Relaxed structures: P63/mmc VP(10-10) on P4/mmm FePt(001)

2 cells of VP(10-10) on 5 of FePt(001), with [1-210] along [120]; the film is strained by −1.6% and −2.8% in the plane and +1.9% along its normal. The learned potential PET-MAD placed the film on the substrate, for up to three pairs of terminations. DFT then relaxed up to 6 Å on each side of the interface, with the rest of the substrate held and the rest of the film rigid, and the same atoms of each slab alone.

The interface (20 Fe, 20 P, 20 Pt and 20 V atoms), relaxed in r2SCAN+rVV10:
80
Lattice="2.7272 5.4544 0 -5.4544 2.7272 0 0 0 40.32" pbc="T T F"
Pt -1.364 1.364 6.537
Pt -4.091 4.091 6.537
Pt -1.364 4.091 6.537
Pt 1.364 4.091 6.537
Pt -1.364 6.818 6.537
Fe 0 0 8.392
Fe -2.727 2.727 8.392
Fe 0 2.727 8.392
Fe -2.727 5.454 8.392
Fe 0 5.454 8.392
Pt -1.364 1.364 10.247
Pt -4.091 4.091 10.247
Pt -1.364 4.091 10.247
Pt 1.364 4.091 10.247
Pt -1.364 6.818 10.247
Fe 0 0 12.101
Fe -2.727 2.727 12.101
Fe 0 2.727 12.101
Fe -2.727 5.454 12.101
Fe 0 5.454 12.101
Pt -1.364 1.364 13.956
Pt -4.091 4.091 13.956
Pt -1.364 4.091 13.956
Pt 1.364 4.091 13.956
Pt -1.364 6.818 13.956
Fe -2.705 2.708 15.808
Fe -0.024 2.745 15.808
Fe 2.706 5.415 15.811
Fe -2.705 5.493 15.811
Fe -0.001 5.455 15.811
Pt -4.091 4.09 17.53
Pt -1.378 1.356 17.701
Pt -1.349 4.099 17.703
Pt 1.339 4.108 17.718
Pt -1.339 6.8 17.724
Fe -5.357 2.797 19.394
Fe -2.829 5.385 19.393
Fe -2.629 2.736 19.533
Fe -0.099 2.719 19.532
Fe 0.01 5.452 19.808
P -4.093 4.091 20.841
P -2.73 6.818 21.069
V -0.696 0.709 21.846
V -2.037 4.745 21.845
V -3.436 2.063 21.882
V 0.703 3.391 21.883
P -1.367 2.727 22.811
P -0.003 5.454 22.771
P -4.791 2.73 23.696
P -3.396 5.451 23.696
V -0.001 2.05 24.64
V -2.732 3.404 24.64
V 1.352 4.773 24.634
V -1.358 6.136 24.635
P -2.043 1.363 25.602
P -0.689 4.091 25.602
P -4.094 4.09 26.483
P -2.73 6.818 26.483
V -0.685 0.681 27.43
V -3.411 2.046 27.429
V 0.679 3.409 27.43
V -2.048 4.773 27.429
P -1.367 2.727 28.376
P -0.003 5.455 28.376
P -4.775 2.727 29.236
P -3.411 5.454 29.236
V 0.014 2.035 30.179
V -2.747 3.416 30.177
V 1.377 4.763 30.179
V -1.384 6.144 30.177
P -2.046 1.363 31.058
P -0.683 4.09 31.058
P -4.092 4.089 32.081
P -2.729 6.816 32.081
V -0.766 0.721 32.83
V -3.329 2 32.828
V 0.598 3.448 32.83
V -1.965 4.728 32.828
P -1.364 2.727 33.95
P -0.001 5.454 33.95

The strained slab of P63/mmc VP(10-10) alone (20 P and 20 V atoms), relaxed in r2SCAN+rVV10:
40
Lattice="2.7272 5.4544 0 -5.4544 2.7272 0 0 0 26.88" pbc="T T F"
P -4.096 4.089 6.924
P -2.733 6.816 6.924
V -0.63 0.652 7.989
V -3.472 2.072 7.989
V 0.733 3.379 7.989
V -2.108 4.8 7.989
P -1.369 2.726 8.789
P -0.005 5.453 8.789
P -4.778 2.726 9.748
P -3.414 5.453 9.748
V -0.018 2.05 10.669
V -2.72 3.401 10.669
V 1.346 4.777 10.669
V -1.357 6.129 10.669
P -2.051 1.362 11.615
P -0.687 4.089 11.615
P -4.096 4.089 12.494
P -2.733 6.817 12.494
V -0.687 0.68 13.441
V -3.414 2.045 13.44
V 0.676 3.408 13.441
V -2.05 4.772 13.44
P -1.369 2.726 14.387
P -0.005 5.454 14.387
P -4.777 2.726 15.248
P -3.414 5.453 15.248
V 0.011 2.034 16.19
V -2.75 3.415 16.188
V 1.375 4.762 16.19
V -1.386 6.143 16.188
P -2.049 1.362 17.069
P -0.685 4.089 17.069
P -4.095 4.088 18.092
P -2.731 6.815 18.092
V -0.768 0.72 18.841
V -3.331 1.999 18.84
V 0.595 3.447 18.841
V -1.968 4.726 18.84
P -1.367 2.726 19.961
P -0.003 5.453 19.961
